Relaxed structures: AgTaO3/PbTiO3 on CaTiO3(001)

Each layer is strained to the substrate's lattice, and an alloy is one ordered cell. In a superlattice, the layers' middles were held while the interfaces relaxed.

A superlattice of the two layers (Ag11O72Pb13Ta11Ti13), relaxed in r2SCAN:
120
Lattice="5.401 0 0 0 5.401 0 0 -0.0039 48.3614" pbc="T T T"
O 3.801 1.119 0.038
O 4.271 3.787 0.038
Ta 0.002 5.397 0.057
Ti 2.686 2.7 0.167
Ag 5.396 2.664 1.94
Ag 2.709 5.362 1.94
O 0.134 0.028 2.028
O 2.566 2.729 2.029
O 3.741 1.031 3.888
O 4.361 3.733 3.889
Ta 2.705 2.688 4.023
Ta 5.4 5.389 4.026
O 1.045 1.645 4.119
O 1.655 4.345 4.12
Ag 2.7 0.036 6.003
Ag 0.003 2.737 6.003
O 2.864 2.655 6.011
O 5.237 5.356 6.011
O 1.05 1.65 7.881
O 1.651 4.35 7.881
Ta 0 0 8.005
Ta 2.7 2.7 8.005
O 3.75 1.051 8.129
O 4.351 3.751 8.129
O 0.163 0.043 10.006
Ag 0.005 2.658 10.006
O 2.538 2.743 10.006
Ag 2.696 5.358 10.006
O 3.75 1.051 11.883
O 4.351 3.751 11.883
Ta 0 0 12.007
Ta 2.7 2.7 12.007
O 1.05 1.65 12.132
O 1.651 4.35 12.132
Ag 2.705 0.043 14.009
O 2.863 2.658 14.009
Ag 5.396 2.743 14.009
O 5.238 5.358 14.009
O 1.044 1.652 15.875
O 1.646 4.349 15.906
Ta 5.396 0.004 16.011
Ta 2.698 2.698 16.011
O 3.741 1.044 16.102
O 4.349 3.75 16.146
O 0.126 0.091 18.006
Ag 0.012 2.672 18.028
O 2.547 2.692 18.006
Ag 2.703 5.37 17.996
O 3.739 1.045 19.949
O 4.348 3.759 19.903
Ta 5.4 0.01 20.014
Ta 2.697 2.712 20.014
O 1.66 4.366 20.03
O 1.057 1.649 20.189
O 2.813 2.759 22.006
O 5.318 5.322 22.006
Pb 2.698 0.015 22.21
Ag 5.393 2.723 22.191
O 1.203 1.505 23.963
Ti 0 -0.001 24.056
O 3.89 1.209 24.098
Ti 2.707 2.703 24.056
O 4.167 3.941 24.12
O 1.5 4.22 24.075
O 0.04 0.038 26.074
Pb 0.007 2.696 26.061
O 2.657 2.677 26.074
Pb 2.703 5.398 26.092
Ti 0.001 0.007 28.1
O 1.53 1.174 28.126
O 4.228 1.521 28.088
Ti 2.694 2.701 28.1
O 1.182 3.877 28.097
O 3.889 4.215 28.076
Pb 2.701 -0.001 30.129
O 2.714 2.705 30.121
Pb 5.396 2.704 30.123
O 5.393 5.394 30.122
Ti 0 -0.002 32.147
O 3.878 1.176 32.15
O 1.177 1.522 32.145
Ti 2.7 2.699 32.147
O 4.224 3.876 32.15
O 1.523 4.222 32.145
O 0.004 -0.002 34.174
Pb 2.7 -0.002 34.174
Pb 0.001 2.699 34.174
O 2.696 2.699 34.174
Ti 0 -0.002 36.201
O 1.523 1.175 36.203
O 4.224 1.521 36.198
Ti 2.7 2.698 36.201
O 1.177 3.876 36.203
O 3.878 4.222 36.198
Pb 2.701 -0.002 38.228
O 5.397 -0.002 38.228
O 2.705 2.698 38.228
Pb 5.4 2.698 38.228
O 1.164 1.531 40.24
O 1.525 4.241 40.239
Ti 0.004 5.392 40.203
O 3.879 1.175 40.254
Ti 2.7 2.691 40.293
O 4.231 3.885 40.252
O 2.683 2.708 42.233
O 0.018 0.002 42.284
Pb 0.004 2.692 42.262
Pb 2.701 5.391 42.263
Ti 5.398 -0.002 44.216
O 1.505 1.191 44.309
O 4.218 1.51 44.267
O 1.191 3.897 44.312
O 3.892 4.217 44.269
Ti 2.704 2.699 44.385
Pb 2.707 0.006 46.279
O 2.759 2.693 46.277
Pb 5.393 2.704 46.279
O 5.339 5.389 46.37
O 1.149 1.569 48.268
O 1.587 4.237 48.269
